Relaxed point defects in CoMnSi4 (P4/mmm)

Each is one defect in a periodic cell, named by the atoms that it adds and removes. Nearby atoms may have rearranged, and its site needn't be the most stable one. Unless it was free, the lattice is the bulk crystal's, which may come from another functional.

One Mn vacancy (Co16Mn15Si64, net moment 0.7 μB), relaxed in r2SCAN:
95
Lattice="-7.6199 7.6199 0 7.6199 0 10.2591 15.2399 15.2399 20.5182" pbc="T T T"
Si 0.102 1.905 1.376
Si -1.9 3.808 1.391
Si -3.812 5.72 1.391
Si -5.715 7.722 1.376
Co 0.003 3.807 5.123
Mn -1.905 5.715 5.13
Mn 1.905 5.715 5.13
Co -3.813 7.623 5.123
Co 0.003 7.623 5.136
Mn -1.905 9.525 5.13
Si 3.813 1.905 6.53
Si 1.905 3.813 6.53
Si 0.002 5.717 6.53
Si 3.808 5.717 6.53
Si -1.903 7.622 6.53
Si 1.905 7.618 6.536
Si -0.002 9.525 6.536
Si -1.903 11.428 6.53
Si 5.72 3.808 8.868
Si 3.808 5.72 8.868
Si 1.905 7.722 8.883
Si 0.102 9.525 8.883
Mn 5.739 1.905 10.259
Co 3.812 3.812 10.259
Mn 1.905 5.739 10.259
Mn 5.715 5.715 10.259
Co 0.014 7.634 10.259
Co 3.796 7.634 10.259
Co 7.618 7.618 10.259
Mn 5.691 9.525 10.259
Co 0.014 11.416 10.259
Co 3.796 11.416 10.259
Mn 1.905 13.311 10.259
Si 7.622 5.71 11.65
Si 5.71 7.622 11.65
Si 3.708 9.525 11.635
Si 1.905 11.328 11.635
Si 5.71 11.428 11.65
Si 3.808 13.33 11.65
Si 7.606 9.525 11.651
Si 1.905 15.226 11.651
Si 9.525 3.812 13.982
Si 7.622 5.713 13.988
Si 5.713 7.622 13.988
Si 9.525 7.616 13.988
Si 3.812 9.525 13.982
Si 7.616 9.525 13.988
Si 5.713 11.428 13.988
Si 3.808 13.333 13.988
Co 11.427 7.623 15.395
Mn 9.525 9.525 15.379
Co 3.807 11.427 15.382
Co 7.623 11.427 15.395
Co 11.427 11.427 15.395
Mn 5.715 13.335 15.389
Mn 9.525 13.335 15.389
Mn 5.715 17.145 15.389
Si 11.432 9.525 16.795
Si 9.525 11.432 16.795
Si 7.622 13.333 16.789
Si 11.428 13.333 16.789
Si 5.713 15.242 16.789
Si 9.525 15.236 16.789
Si 7.616 17.145 16.789
Si 5.713 19.048 16.789
Si 13.33 7.622 19.127
Si 11.328 9.525 19.143
Si 9.525 11.328 19.143
Si 13.33 11.428 19.127
Si 7.622 13.33 19.127
Si 11.428 13.33 19.127
Si 9.525 15.226 19.127
Si 7.606 17.145 19.127
Co 15.238 11.432 20.518
Mn 13.335 13.335 20.518
Co 11.432 15.238 20.518
Mn 9.525 17.145 20.518
Si 15.242 13.34 21.909
Si 13.34 15.242 21.909
Si 11.443 17.145 21.91
Si 9.525 19.063 21.91
Si 17.145 11.433 24.247
Si 15.242 13.337 24.247
Si 13.337 15.242 24.247
Si 17.145 15.238 24.241
Si 11.433 17.145 24.247
Si 15.238 17.145 24.241
Si 13.337 19.048 24.247
Si 11.428 20.957 24.247
Co 15.243 15.243 25.641
Mn 17.145 17.145 25.657
Si 20.96 15.242 29.386
Si 19.063 17.145 29.386
Si 17.145 19.063 29.386
Si 15.242 20.96 29.386
